Relaxed structures from a DFT study of Ti substituting for Al at the Σ3 (111)[1-10] symmetric tilt grain boundary in CsCl-type IrAl

They can include metastable forms and reference structures, such as a clean host or a free molecule. Learned potentials proposed many of the starting structures, and made any amorphous part.

A periodic cell (Al63Ir64Ti), relaxed in r2SCAN:
128
Lattice="11.9744 0 0 0 11.9744 0 0 0 11.9744" pbc="T T T"
Ir 5.988 5.989 0
Ir 8.978 5.989 0
Ir 5.988 8.979 0
Ir 8.978 8.979 0
Ti 1.496 1.497 1.497
Al 4.5 1.497 1.497
Al 7.483 1.497 1.497
Al 10.466 1.497 1.497
Al 1.496 4.501 1.497
Al 4.494 4.496 1.497
Al 7.483 4.492 1.497
Al 10.472 4.496 1.497
Al 1.496 7.484 1.497
Al 4.489 7.484 1.497
Al 7.483 7.484 1.497
Al 10.477 7.484 1.497
Al 1.496 10.467 1.497
Al 4.494 10.472 1.497
Al 7.483 10.476 1.497
Al 10.472 10.472 1.497
Ir 3.002 3.002 3.004
Ir 5.989 2.996 2.996
Ir 8.977 2.995 2.996
Ir 11.965 3.001 3.004
Ir 2.995 5.989 2.996
Ir 5.988 5.989 2.995
Ir 8.978 5.989 2.995
Ir 11.972 5.988 2.996
Ir 2.994 8.979 2.996
Ir 5.988 8.979 2.995
Ir 8.978 8.979 2.994
Ir 11.971 8.979 2.996
Ir 3.002 11.967 3.003
Ir 5.988 11.972 2.996
Ir 8.977 11.972 2.996
Ir 11.964 11.967 3.004
Al 1.496 1.497 4.502
Al 4.495 1.497 4.496
Al 7.483 1.497 4.491
Al 10.471 1.497 4.496
Al 1.496 4.496 4.496
Al 4.496 4.498 4.498
Al 7.483 4.493 4.492
Al 10.47 4.498 4.498
Al 1.496 7.484 4.491
Al 4.49 7.484 4.492
Al 7.483 7.484 4.492
Al 10.476 7.484 4.492
Al 1.496 10.472 4.495
Al 4.496 10.47 4.497
Al 7.483 10.475 4.492
Al 10.47 10.47 4.498
Ir 5.988 0 5.99
Ir 8.977 -0.001 5.99
Ir 2.995 2.996 5.991
Ir 5.988 2.994 5.99
Ir 8.978 2.994 5.99
Ir 11.972 2.996 5.991
Ir -0.001 5.989 5.99
Ir 2.993 5.989 5.99
Ir 5.987 5.988 5.989
Ir 8.979 5.988 5.989
Ir 2.993 8.979 5.99
Ir 5.987 8.98 5.989
Ir 8.979 8.98 5.989
Ir 11.973 8.979 5.99
Ir 2.995 11.972 5.99
Ir 11.971 11.972 5.99
Al 1.496 1.497 7.484
Al 4.49 1.497 7.485
Al 7.483 1.497 7.485
Al 10.476 1.496 7.484
Al 1.496 4.492 7.485
Al 4.491 4.493 7.485
Al 7.483 4.493 7.485
Al 10.476 4.492 7.485
Al 1.496 7.484 7.485
Al 4.49 7.484 7.485
Al 7.483 7.484 7.485
Al 10.476 7.484 7.484
Al 1.496 10.476 7.484
Al 4.491 10.475 7.484
Al 7.483 10.475 7.485
Al 10.475 10.475 7.484
Ir 5.988 0 8.979
Ir 8.978 -0.001 8.979
Ir 2.995 2.996 8.979
Ir 5.989 2.994 8.979
Ir 8.978 2.994 8.979
Ir 11.971 2.995 8.979
Ir 2.993 5.989 8.979
Ir 5.987 5.988 8.98
Ir 8.979 5.988 8.981
Ir 11.973 5.989 8.979
Ir 2.993 8.979 8.979
Ir 5.987 8.98 8.98
Ir 8.979 8.979 8.98
Ir 11.973 8.979 8.979
Ir 2.995 11.972 8.978
Ir 11.971 11.972 8.978
Al 1.496 1.497 10.467
Al 4.495 1.497 10.473
Al 7.483 1.497 10.478
Al 10.472 1.497 10.473
Al 1.496 4.496 10.474
Al 4.496 4.498 10.471
Al 7.483 4.492 10.477
Al 10.47 4.498 10.472
Al 1.496 7.484 10.478
Al 4.491 7.484 10.477
Al 7.483 7.484 10.477
Al 10.476 7.484 10.477
Al 1.496 10.472 10.473
Al 4.496 10.47 10.472
Al 7.483 10.475 10.477
Al 10.47 10.47 10.471
Ir 3.002 3.001 11.965
Ir 5.989 2.996 11.973
Ir 8.978 2.995 11.973
Ir 11.965 3.001 11.966
Ir 2.995 5.989 11.973
Ir 11.972 5.989 11.973
Ir 2.995 8.979 11.973
Ir 11.971 8.978 11.973
Ir 3.002 11.967 11.965
Ir 5.989 11.972 11.973
Ir 8.977 11.972 11.973
Ir 11.964 11.966 11.965

A periodic cell (Al63Ir64Ti), relaxed in r2SCAN with the first 20 atoms held:
128
Lattice="8.4672 0 0 4.2336 7.3328 0 0 0 28.9184" pbc="T T T"
Al 3.175 0.611 0
Al 7.409 0.611 0
Al 5.292 4.277 0
Al 9.526 4.277 0
Ir 3.175 3.055 1.289
Ir 7.409 3.055 1.289
Ir 5.292 6.722 1.289
Ir 9.526 6.722 1.289
Al 1.058 1.833 1.959
Al 5.292 1.833 1.959
Al 3.175 5.5 1.959
Al 7.409 5.5 1.959
Al 1.058 1.833 26.959
Al 5.292 1.833 26.959
Al 3.175 5.5 26.959
Al 7.409 5.5 26.959
Ir 3.175 3.055 27.63
Ir 7.409 3.055 27.63
Ir 5.292 6.722 27.63
Ir 9.526 6.722 27.63
Ir 3.175 0.611 2.969
Ir 7.408 0.611 2.969
Ir 5.291 4.278 2.968
Ir 9.525 4.278 2.968
Al 3.175 3.056 3.784
Al 7.409 3.056 3.784
Al 5.292 6.723 3.784
Al 9.526 6.723 3.785
Ir 1.058 1.834 4.661
Ir 5.292 1.834 4.661
Ir 3.175 5.501 4.661
Ir 7.409 5.501 4.66
Al 3.176 0.613 5.489
Al 7.409 0.613 5.49
Al 5.293 4.279 5.489
Al 9.526 4.279 5.489
Ir 3.176 3.057 6.376
Ir 7.41 3.057 6.376
Ir 5.292 6.724 6.376
Ir 9.527 6.724 6.377
Al 1.059 1.835 7.229
Al 5.294 1.835 7.229
Al 3.176 5.503 7.229
Al 7.41 5.502 7.226
Ir 3.176 0.613 8.08
Ir 7.41 0.614 8.083
Ir 5.294 4.28 8.08
Ir 9.526 4.281 8.08
Al 3.177 3.058 8.965
Al 7.411 3.058 8.968
Al 5.293 6.725 8.968
Al 9.528 6.725 8.968
Ir 1.062 1.838 9.798
Ir 5.292 1.837 9.797
Ir 3.177 5.501 9.797
Ir 7.411 5.503 9.795
Al 3.177 0.618 10.671
Al 7.411 0.615 10.676
Al 5.292 4.28 10.671
Al 9.53 4.279 10.671
Ir 3.179 3.059 11.504
Ir 7.411 3.06 11.492
Ir 5.295 6.725 11.491
Ir 9.527 6.725 11.492
Al 1.062 1.837 12.499
Al 5.295 1.837 12.499
Al 3.178 5.504 12.499
Al 7.411 5.503 12.484
Ir 3.179 0.617 13.169
Ir 7.412 0.616 13.179
Ir 5.292 4.28 13.17
Ir 9.531 4.281 13.169
Ti 3.18 3.059 14.459
Al 7.419 3.08 14.459
Al 5.317 6.719 14.46
Al 9.518 6.717 14.46
Ir 3.182 0.616 15.749
Ir 7.416 0.614 15.739
Ir 5.295 4.278 15.748
Ir 9.534 4.28 15.75
Al 1.065 1.836 16.42
Al 5.298 1.835 16.42
Al 3.181 5.502 16.42
Al 7.413 5.501 16.435
Ir 3.181 3.058 17.414
Ir 7.414 3.058 17.427
Ir 5.298 6.723 17.427
Ir 9.53 6.724 17.427
Al 3.18 0.616 18.248
Al 7.414 0.613 18.242
Al 5.295 4.278 18.247
Al 9.533 4.278 18.248
Ir 1.065 1.836 19.121
Ir 5.295 1.836 19.121
Ir 3.18 5.499 19.121
Ir 7.413 5.501 19.124
Al 3.18 3.057 19.954
Al 7.413 3.056 19.95
Al 5.296 6.724 19.95
Al 9.531 6.724 19.95
Ir 3.179 0.612 20.838
Ir 7.413 0.612 20.836
Ir 5.296 4.279 20.838
Ir 9.529 4.279 20.838
Al 1.061 1.834 21.69
Al 5.296 1.834 21.69
Al 3.179 5.501 21.69
Al 7.412 5.501 21.692
Ir 3.178 3.056 22.542
Ir 7.412 3.056 22.542
Ir 5.294 6.723 22.542
Ir 9.529 6.723 22.542
Al 3.177 0.612 23.429
Al 7.411 0.612 23.428
Al 5.294 4.278 23.429
Al 9.528 4.278 23.429
Ir 1.06 1.834 24.258
Ir 5.294 1.833 24.258
Ir 3.177 5.5 24.258
Ir 7.41 5.5 24.258
Al 3.176 3.056 25.134
Al 7.41 3.056 25.134
Al 5.293 6.722 25.134
Al 9.527 6.722 25.134
Ir 7.409 0.611 25.95
Ir 3.175 0.611 25.95
Ir 5.292 4.277 25.951
Ir 9.526 4.277 25.95

A periodic cell (Al63Ir64Ti), relaxed in r2SCAN with the first 20 atoms held:
128
Lattice="8.4672 0 0 4.2336 7.3328 0 0 0 28.9184" pbc="T T T"
Al 3.175 0.611 0
Al 7.409 0.611 0
Al 5.292 4.277 0
Al 9.526 4.277 0
Ir 3.175 3.055 1.289
Ir 7.409 3.055 1.289
Ir 5.292 6.722 1.289
Ir 9.526 6.722 1.289
Al 1.058 1.833 1.959
Al 5.292 1.833 1.959
Al 3.175 5.5 1.959
Al 7.409 5.5 1.959
Al 1.058 1.833 26.959
Al 5.292 1.833 26.959
Al 3.175 5.5 26.959
Al 7.409 5.5 26.959
Ir 3.175 3.055 27.63
Ir 7.409 3.055 27.63
Ir 5.292 6.722 27.63
Ir 9.526 6.722 27.63
Ir 3.176 0.611 2.968
Ir 7.409 0.611 2.969
Ir 5.292 4.277 2.968
Ir 9.526 4.278 2.968
Al 3.177 3.056 3.783
Al 7.41 3.056 3.783
Al 5.294 6.722 3.783
Al 9.527 6.722 3.784
Ir 1.06 1.834 4.66
Ir 5.294 1.833 4.66
Ir 3.177 5.5 4.66
Ir 7.411 5.5 4.66
Al 3.178 0.612 5.489
Al 7.411 0.612 5.489
Al 5.295 4.279 5.486
Al 9.528 4.279 5.488
Ir 3.179 3.057 6.375
Ir 7.412 3.057 6.375
Ir 5.296 6.723 6.375
Ir 9.529 6.723 6.377
Al 1.062 1.835 7.224
Al 5.296 1.834 7.226
Al 3.179 5.502 7.226
Al 7.414 5.502 7.226
Ir 3.178 0.614 8.08
Ir 7.415 0.614 8.081
Ir 5.297 4.279 8.076
Ir 9.53 4.278 8.08
Al 3.178 3.056 8.963
Al 7.417 3.056 8.963
Al 5.297 6.727 8.963
Al 9.531 6.724 8.968
Ir 1.065 1.836 9.81
Ir 5.298 1.837 9.793
Ir 3.183 5.501 9.793
Ir 7.414 5.501 9.793
Al 3.18 0.615 10.675
Al 7.417 0.615 10.675
Al 5.299 4.28 10.655
Al 9.532 4.278 10.675
Ir 3.197 3.067 11.49
Ir 7.402 3.067 11.49
Ir 5.299 6.708 11.49
Ir 9.533 6.725 11.494
Al 5.299 1.838 12.495
Al 3.184 5.501 12.495
Al 7.414 5.501 12.494
Ti 1.065 1.836 12.551
Ir 3.194 0.608 13.179
Ir 7.406 0.608 13.18
Ir 5.3 4.281 13.155
Ir 9.533 4.293 13.179
Al 3.206 3.073 14.467
Al 7.397 3.073 14.469
Al 5.302 6.701 14.469
Al 9.534 6.726 14.528
Ir 5.298 4.28 15.749
Ir 3.183 0.613 15.759
Ir 7.41 0.611 15.759
Ir 9.532 4.283 15.759
Al 1.063 1.835 16.435
Al 5.296 1.837 16.423
Al 3.181 5.501 16.423
Al 7.413 5.501 16.424
Ir 3.18 3.058 17.434
Ir 7.414 3.057 17.433
Ir 5.297 6.725 17.433
Ir 9.531 6.724 17.434
Al 5.296 4.28 18.247
Al 3.179 0.614 18.252
Al 7.414 0.614 18.253
Al 9.53 4.279 18.252
Ir 1.062 1.835 19.128
Ir 5.296 1.834 19.125
Ir 3.178 5.502 19.125
Ir 7.413 5.502 19.125
Al 3.179 3.057 19.955
Al 7.412 3.057 19.954
Al 5.295 6.723 19.954
Al 9.529 6.724 19.959
Ir 3.178 0.613 20.841
Ir 7.412 0.613 20.842
Ir 5.295 4.279 20.839
Ir 9.528 4.279 20.841
Al 1.061 1.835 21.694
Al 5.295 1.835 21.693
Al 3.178 5.501 21.693
Al 7.412 5.501 21.693
Ir 3.178 3.057 22.545
Ir 7.41 3.057 22.544
Ir 5.294 6.722 22.544
Ir 9.528 6.723 22.546
Al 3.177 0.612 23.431
Al 7.41 0.612 23.431
Al 5.294 4.278 23.431
Al 9.527 4.278 23.431
Ir 1.059 1.834 24.26
Ir 5.293 1.834 24.26
Ir 3.176 5.5 24.26
Ir 7.41 5.5 24.26
Al 3.176 3.056 25.136
Al 7.41 3.056 25.135
Al 5.293 6.722 25.135
Al 9.526 6.722 25.136
Ir 3.175 0.611 25.951
Ir 7.409 0.611 25.951
Ir 5.292 4.277 25.952
Ir 9.525 4.278 25.952

A slab (Al63Ir64Ti), relaxed in r2SCAN with the first 20 atoms held:
128
Lattice="8.4672 0 0 4.2336 7.3328 0 0 0 40.12" pbc="T T F"
Al 5.289 1.839 17.598
Al 9.523 1.839 17.598
Al 7.406 5.506 17.598
Al 11.639 5.506 17.598
Ir 3.172 3.061 18.259
Ir 7.406 3.061 18.259
Ir 5.289 6.728 18.259
Ir 9.523 6.728 18.259
Al 3.172 0.617 19.563
Al 7.406 0.617 19.563
Al 5.289 4.283 19.563
Al 9.523 4.283 19.563
Ir 3.172 3.061 20.841
Ir 7.406 3.061 20.841
Ir 5.289 6.728 20.841
Ir 9.523 6.728 20.841
Al 5.289 1.839 21.519
Al 9.523 1.839 21.519
Al 7.406 5.506 21.519
Al 11.639 5.506 21.519
Ir 3.172 0.619 6.452
Ir 7.406 0.615 6.488
Ir 5.285 4.287 6.488
Ir 9.525 4.287 6.488
Al 5.298 1.845 7.042
Al 9.513 1.845 7.042
Al 7.405 5.495 7.043
Al 11.639 5.506 6.993
Ir 3.172 3.095 8.03
Ir 5.26 6.711 8.03
Ir 9.551 6.71 8.03
Ir 7.405 3.06 8.059
Ti 3.172 0.617 8.762
Al 7.405 0.619 8.88
Al 5.292 4.281 8.88
Al 9.519 4.281 8.88
Ir 5.297 1.844 9.752
Ir 9.514 1.844 9.752
Ir 7.405 5.495 9.752
Ir 11.639 5.505 9.757
Al 3.172 3.056 10.562
Al 7.405 3.06 10.579
Al 5.292 6.728 10.562
Al 9.519 6.728 10.562
Ir 3.172 0.616 11.482
Ir 7.406 0.617 11.476
Ir 5.29 4.282 11.476
Ir 9.521 4.282 11.476
Al 5.287 1.837 12.32
Al 9.524 1.837 12.32
Al 7.406 5.506 12.32
Al 11.639 5.504 12.318
Ir 3.172 3.062 13.174
Ir 7.406 3.06 13.177
Ir 5.287 6.726 13.174
Ir 9.524 6.726 13.174
Al 3.172 0.617 14.059
Al 7.406 0.616 14.06
Al 5.288 4.283 14.06
Al 9.523 4.283 14.06
Ir 5.289 1.839 14.889
Ir 9.523 1.839 14.889
Ir 7.406 5.505 14.889
Ir 11.639 5.506 14.889
Al 3.172 3.061 15.763
Al 7.406 3.061 15.765
Al 5.289 6.727 15.763
Al 9.523 6.727 15.763
Ir 3.172 0.618 16.58
Ir 7.406 0.618 16.58
Ir 5.289 4.284 16.581
Ir 9.523 4.284 16.58
Ir 3.172 0.617 22.521
Ir 7.406 0.617 22.521
Ir 5.289 4.283 22.521
Ir 9.523 4.283 22.521
Al 3.172 3.059 23.339
Al 7.406 3.059 23.339
Al 5.289 6.726 23.339
Al 9.523 6.726 23.339
Ir 5.289 1.837 24.214
Ir 9.523 1.837 24.214
Ir 7.406 5.504 24.214
Ir 11.639 5.504 24.214
Al 3.172 0.614 25.048
Al 7.406 0.614 25.048
Al 5.289 4.281 25.048
Al 9.523 4.281 25.048
Ir 3.172 3.058 25.925
Ir 7.406 3.058 25.925
Ir 5.289 6.724 25.925
Ir 9.523 6.724 25.925
Al 5.289 1.835 26.792
Al 9.523 1.835 26.792
Al 7.406 5.501 26.792
Al 11.639 5.501 26.792
Ir 3.172 0.612 27.632
Ir 7.406 0.612 27.632
Ir 5.289 4.278 27.632
Ir 9.523 4.278 27.632
Al 3.172 3.056 28.51
Al 7.406 3.056 28.51
Al 5.289 6.722 28.51
Al 9.523 6.722 28.51
Ir 5.289 1.833 29.347
Ir 9.523 1.833 29.347
Ir 7.406 5.499 29.347
Ir 11.639 5.499 29.347
Al 3.172 0.611 30.261
Al 7.406 0.611 30.26
Al 5.289 4.278 30.26
Al 9.523 4.277 30.261
Ir 3.172 3.055 31.018
Ir 7.406 3.055 31.018
Ir 5.289 6.721 31.018
Ir 9.523 6.721 31.018
Al 5.289 1.835 32.159
Al 9.523 1.834 32.16
Al 7.406 5.5 32.158
Al 11.639 5.501 32.159
Ir 3.173 0.612 32.749
Ir 7.406 0.613 32.749
Ir 5.289 4.279 32.749
Ir 9.523 4.279 32.749
Al 3.172 3.052 33.624
Al 7.406 3.054 33.624
Al 5.288 6.721 33.624
Al 9.524 6.719 33.624

A slab (Al63Ir64Ti), relaxed in r2SCAN with the first 20 atoms held:
128
Lattice="8.4672 0 0 4.2336 7.3328 0 0 0 40.12" pbc="T T F"
Al 5.289 1.839 17.598
Al 9.523 1.839 17.598
Al 7.406 5.506 17.598
Al 11.639 5.506 17.598
Ir 3.172 3.061 18.259
Ir 7.406 3.061 18.259
Ir 5.289 6.728 18.259
Ir 9.523 6.728 18.259
Al 3.172 0.617 19.563
Al 7.406 0.617 19.563
Al 5.289 4.283 19.563
Al 9.523 4.283 19.563
Ir 3.172 3.061 20.841
Ir 7.406 3.061 20.841
Ir 5.289 6.728 20.841
Ir 9.523 6.728 20.841
Al 5.289 1.839 21.519
Al 9.523 1.839 21.519
Al 7.406 5.506 21.519
Al 11.639 5.506 21.519
Ir 3.172 0.619 6.493
Ir 7.406 0.62 6.493
Ir 5.289 4.286 6.493
Ir 9.523 4.286 6.493
Al 5.289 1.84 7.069
Al 9.523 1.84 7.069
Al 7.406 5.507 7.069
Al 11.64 5.507 7.069
Ir 3.172 3.062 8.054
Ir 7.406 3.062 8.054
Ir 5.289 6.729 8.054
Ir 9.523 6.729 8.054
Al 3.172 0.617 8.881
Al 7.406 0.617 8.881
Al 5.289 4.284 8.881
Al 9.523 4.284 8.881
Ir 5.289 1.84 9.761
Ir 9.523 1.84 9.761
Ir 7.406 5.506 9.761
Ir 11.64 5.506 9.761
Al 3.172 3.061 10.567
Al 7.406 3.061 10.567
Al 5.289 6.728 10.567
Al 9.523 6.728 10.567
Ir 3.172 0.617 11.479
Ir 7.406 0.617 11.479
Ir 5.289 4.284 11.479
Ir 9.523 4.284 11.479
Al 5.289 1.839 12.321
Al 9.523 1.839 12.321
Al 7.406 5.505 12.321
Al 11.64 5.505 12.321
Ir 3.172 3.061 13.176
Ir 7.406 3.061 13.176
Ir 5.289 6.728 13.176
Ir 9.523 6.728 13.175
Al 3.172 0.617 14.061
Al 7.406 0.617 14.061
Al 5.289 4.283 14.061
Al 9.523 4.283 14.061
Ir 5.289 1.839 14.89
Ir 9.523 1.839 14.89
Ir 7.406 5.506 14.89
Ir 11.639 5.506 14.89
Al 3.172 3.061 15.764
Al 7.406 3.061 15.764
Al 5.289 6.728 15.764
Al 9.523 6.728 15.764
Ir 3.173 0.618 16.582
Ir 7.406 0.618 16.582
Ir 5.289 4.284 16.582
Ir 9.523 4.284 16.581
Ir 3.173 0.617 22.522
Ir 7.406 0.617 22.522
Ir 5.289 4.283 22.521
Ir 9.523 4.283 22.521
Al 3.172 3.059 23.339
Al 7.406 3.059 23.339
Al 5.289 6.726 23.339
Al 9.523 6.726 23.339
Ir 5.289 1.837 24.214
Ir 9.523 1.837 24.214
Ir 7.407 5.504 24.214
Ir 11.639 5.504 24.214
Al 3.172 0.615 25.049
Al 7.406 0.615 25.049
Al 5.289 4.281 25.046
Al 9.523 4.281 25.049
Ir 3.172 3.058 25.925
Ir 7.406 3.058 25.925
Ir 5.289 6.725 25.925
Ir 9.523 6.725 25.928
Al 5.289 1.835 26.791
Al 9.523 1.835 26.792
Al 7.407 5.502 26.79
Al 11.639 5.502 26.79
Ir 3.171 0.613 27.635
Ir 7.407 0.613 27.635
Ir 5.289 4.279 27.63
Ir 9.523 4.277 27.635
Al 3.168 3.054 28.51
Al 7.41 3.054 28.51
Al 5.289 6.728 28.511
Al 9.523 6.722 28.519
Ir 5.289 1.834 29.345
Ir 7.405 5.499 29.345
Ir 11.641 5.499 29.345
Ir 9.523 1.833 29.37
Al 5.289 4.277 30.242
Al 3.17 0.612 30.266
Al 7.408 0.612 30.266
Al 9.523 4.276 30.265
Ir 3.184 3.062 31.025
Ir 7.394 3.062 31.025
Ir 5.289 6.707 31.026
Ir 9.523 6.721 31.041
Al 5.289 1.838 32.14
Al 3.175 5.498 32.138
Al 7.403 5.498 32.138
Ti 9.523 1.832 32.236
Ir 5.289 4.278 32.736
Ir 3.191 0.601 32.76
Ir 7.388 0.601 32.76
Ir 9.523 4.297 32.759
Al 3.209 3.074 33.631
Al 7.369 3.074 33.631
Al 5.289 6.679 33.632
Al 9.523 6.719 33.654

A slab (Al63Ir64Ti), relaxed in r2SCAN with the first 20 atoms held:
128
Lattice="8.4672 0 0 4.2336 7.3328 0 0 0 40.12" pbc="T T F"
Al 5.289 1.839 17.598
Al 9.523 1.839 17.598
Al 7.406 5.506 17.598
Al 11.639 5.506 17.598
Ir 3.172 3.061 18.259
Ir 7.406 3.061 18.259
Ir 5.289 6.728 18.259
Ir 9.523 6.728 18.259
Al 3.172 0.617 19.563
Al 7.406 0.617 19.563
Al 5.289 4.283 19.563
Al 9.523 4.283 19.563
Ir 3.172 3.061 20.841
Ir 7.406 3.061 20.841
Ir 5.289 6.728 20.841
Ir 9.523 6.728 20.841
Al 5.289 1.839 21.519
Al 9.523 1.839 21.519
Al 7.406 5.506 21.519
Al 11.639 5.506 21.519
Ir 3.166 0.62 6.467
Ir 7.413 0.62 6.467
Ir 5.289 4.284 6.51
Ir 9.523 4.276 6.468
Al 5.289 1.837 7.048
Al 7.407 5.505 7.048
Al 11.639 5.505 7.048
Ti 9.523 1.838 7.057
Ir 3.186 3.069 8.038
Ir 7.392 3.069 8.038
Ir 5.289 6.711 8.039
Ir 9.523 6.727 8.062
Al 3.17 0.617 8.871
Al 7.408 0.617 8.871
Al 5.289 4.282 8.902
Al 9.523 4.279 8.872
Ir 5.289 1.837 9.757
Ir 9.523 1.837 9.755
Ir 7.406 5.505 9.758
Ir 11.64 5.505 9.758
Al 3.174 3.061 10.567
Al 7.404 3.061 10.567
Al 5.289 6.724 10.568
Al 9.523 6.726 10.572
Ir 3.17 0.617 11.475
Ir 7.409 0.617 11.475
Ir 5.289 4.282 11.482
Ir 9.523 4.278 11.474
Al 5.289 1.837 12.319
Al 9.523 1.838 12.329
Al 7.407 5.505 12.319
Al 11.638 5.505 12.319
Ir 3.173 3.06 13.175
Ir 7.406 3.06 13.175
Ir 5.289 6.726 13.175
Ir 9.523 6.727 13.172
Al 3.172 0.616 14.06
Al 7.406 0.616 14.06
Al 5.289 4.282 14.063
Al 9.523 4.282 14.06
Ir 5.289 1.838 14.889
Ir 9.523 1.839 14.892
Ir 7.407 5.506 14.889
Ir 11.639 5.506 14.889
Al 3.173 3.061 15.764
Al 7.406 3.061 15.764
Al 5.289 6.727 15.764
Al 9.523 6.727 15.764
Ir 3.173 0.617 16.581
Ir 7.406 0.618 16.581
Ir 5.289 4.284 16.581
Ir 9.523 4.284 16.581
Ir 3.172 0.617 22.521
Ir 7.406 0.617 22.521
Ir 5.289 4.283 22.521
Ir 9.523 4.283 22.521
Al 3.172 3.059 23.339
Al 7.406 3.059 23.339
Al 5.289 6.726 23.339
Al 9.523 6.726 23.339
Ir 5.289 1.837 24.214
Ir 9.523 1.837 24.214
Ir 7.406 5.504 24.214
Ir 11.64 5.504 24.214
Al 3.172 0.614 25.048
Al 7.406 0.614 25.048
Al 5.289 4.281 25.048
Al 9.523 4.281 25.048
Ir 3.172 3.058 25.925
Ir 7.406 3.058 25.925
Ir 5.289 6.724 25.925
Ir 9.523 6.724 25.925
Al 5.289 1.835 26.792
Al 9.523 1.835 26.792
Al 7.406 5.501 26.792
Al 11.64 5.501 26.792
Ir 3.172 0.612 27.633
Ir 7.406 0.612 27.633
Ir 5.289 4.278 27.633
Ir 9.523 4.278 27.633
Al 3.172 3.056 28.511
Al 7.406 3.056 28.511
Al 5.289 6.722 28.511
Al 9.523 6.722 28.511
Ir 5.289 1.833 29.348
Ir 9.523 1.833 29.348
Ir 7.406 5.499 29.348
Ir 11.64 5.499 29.348
Al 3.172 0.611 30.261
Al 7.406 0.611 30.261
Al 5.289 4.278 30.261
Al 9.523 4.278 30.261
Ir 3.172 3.055 31.019
Ir 7.406 3.055 31.019
Ir 5.289 6.721 31.019
Ir 9.523 6.721 31.019
Al 5.289 1.834 32.159
Al 9.523 1.834 32.159
Al 7.406 5.501 32.159
Al 11.64 5.5 32.159
Ir 3.173 0.613 32.749
Ir 7.406 0.613 32.749
Ir 5.289 4.279 32.749
Ir 9.523 4.279 32.749
Al 3.172 3.053 33.626
Al 7.406 3.053 33.626
Al 5.289 6.72 33.626
Al 9.523 6.72 33.626

A slab (Al63Ir64Ti), relaxed in r2SCAN with the first 20 atoms held:
128
Lattice="8.4672 0 0 4.2336 7.3328 0 0 0 40.12" pbc="T T F"
Al 5.289 1.839 17.598
Al 9.523 1.839 17.598
Al 7.406 5.506 17.598
Al 11.639 5.506 17.598
Ir 3.172 3.061 18.259
Ir 7.406 3.061 18.259
Ir 5.289 6.728 18.259
Ir 9.523 6.728 18.259
Al 3.172 0.617 19.563
Al 7.406 0.617 19.563
Al 5.289 4.283 19.563
Al 9.523 4.283 19.563
Ir 3.172 3.061 20.841
Ir 7.406 3.061 20.841
Ir 5.289 6.728 20.841
Ir 9.523 6.728 20.841
Al 5.289 1.839 21.519
Al 9.523 1.839 21.519
Al 7.406 5.506 21.519
Al 11.639 5.506 21.519
Ir 3.172 0.617 6.492
Ir 7.406 0.617 6.492
Ir 5.289 4.283 6.492
Ir 9.523 4.283 6.492
Al 5.289 1.837 7.068
Al 9.523 1.837 7.068
Al 7.406 5.504 7.068
Al 11.639 5.504 7.068
Ir 3.172 3.059 8.053
Ir 7.406 3.059 8.053
Ir 5.289 6.726 8.053
Ir 9.523 6.726 8.053
Al 3.172 0.615 8.88
Al 7.406 0.615 8.88
Al 5.289 4.281 8.88
Al 9.523 4.281 8.88
Ir 5.289 1.837 9.76
Ir 9.523 1.837 9.76
Ir 7.406 5.504 9.76
Ir 11.639 5.504 9.76
Al 3.172 3.059 10.566
Al 7.406 3.059 10.566
Al 5.289 6.725 10.566
Al 9.523 6.725 10.566
Ir 3.172 0.615 11.478
Ir 7.406 0.615 11.478
Ir 5.289 4.281 11.478
Ir 9.523 4.281 11.478
Al 5.289 1.837 12.32
Al 9.523 1.837 12.32
Al 7.406 5.503 12.32
Al 11.639 5.503 12.32
Ir 3.172 3.059 13.175
Ir 7.406 3.059 13.175
Ir 5.289 6.726 13.175
Ir 9.523 6.726 13.175
Al 3.172 0.615 14.06
Al 7.406 0.615 14.06
Al 5.289 4.282 14.06
Al 9.523 4.282 14.06
Ir 5.289 1.838 14.89
Ir 9.523 1.838 14.89
Ir 7.406 5.505 14.89
Ir 11.639 5.504 14.89
Al 3.172 3.06 15.764
Al 7.406 3.06 15.764
Al 5.289 6.726 15.764
Al 9.523 6.727 15.763
Ir 3.172 0.617 16.581
Ir 7.406 0.617 16.581
Ir 5.289 4.284 16.582
Ir 9.523 4.283 16.581
Ir 3.172 0.616 22.521
Ir 7.406 0.617 22.522
Ir 5.289 4.283 22.521
Ir 9.523 4.283 22.521
Al 3.172 3.059 23.338
Al 7.406 3.059 23.338
Al 5.289 6.725 23.338
Al 9.523 6.726 23.338
Ir 5.289 1.837 24.214
Ir 9.522 1.837 24.214
Ir 7.406 5.503 24.215
Ir 11.64 5.504 24.214
Al 3.172 0.614 25.047
Al 7.406 0.614 25.048
Al 5.289 4.28 25.046
Al 9.523 4.28 25.046
Ir 3.172 3.057 25.926
Ir 7.406 3.056 25.927
Ir 5.288 6.725 25.927
Ir 9.524 6.725 25.927
Al 5.289 1.835 26.789
Al 9.523 1.835 26.789
Al 7.406 5.501 26.79
Al 11.64 5.501 26.79
Ir 3.172 0.612 27.632
Ir 7.406 0.612 27.643
Ir 5.289 4.278 27.633
Ir 9.523 4.278 27.633
Al 3.172 3.055 28.51
Al 7.406 3.055 28.509
Al 5.289 6.722 28.509
Al 9.523 6.722 28.509
Ir 7.406 5.499 29.348
Ir 1.064 1.837 29.352
Ir 5.281 1.837 29.352
Ir 3.173 5.489 29.352
Al 3.173 0.608 30.252
Al 7.406 0.611 30.27
Al 5.292 4.278 30.251
Al 9.521 4.278 30.251
Ir 7.406 3.062 31.021
Ir 5.296 6.717 31.021
Ir 9.517 6.717 31.021
Ir 3.173 3.055 31.082
Al 5.31 1.821 32.139
Al 9.503 1.821 32.138
Al 11.64 5.525 32.14
Al 7.406 5.5 32.168
Ir 3.173 0.64 32.754
Ir 7.407 0.613 32.772
Ir 5.265 4.263 32.755
Ir 9.548 4.263 32.754
Al 7.407 3.053 33.612
Al 5.29 6.719 33.612
Al 9.523 6.719 33.612
Ti 3.173 3.055 33.664
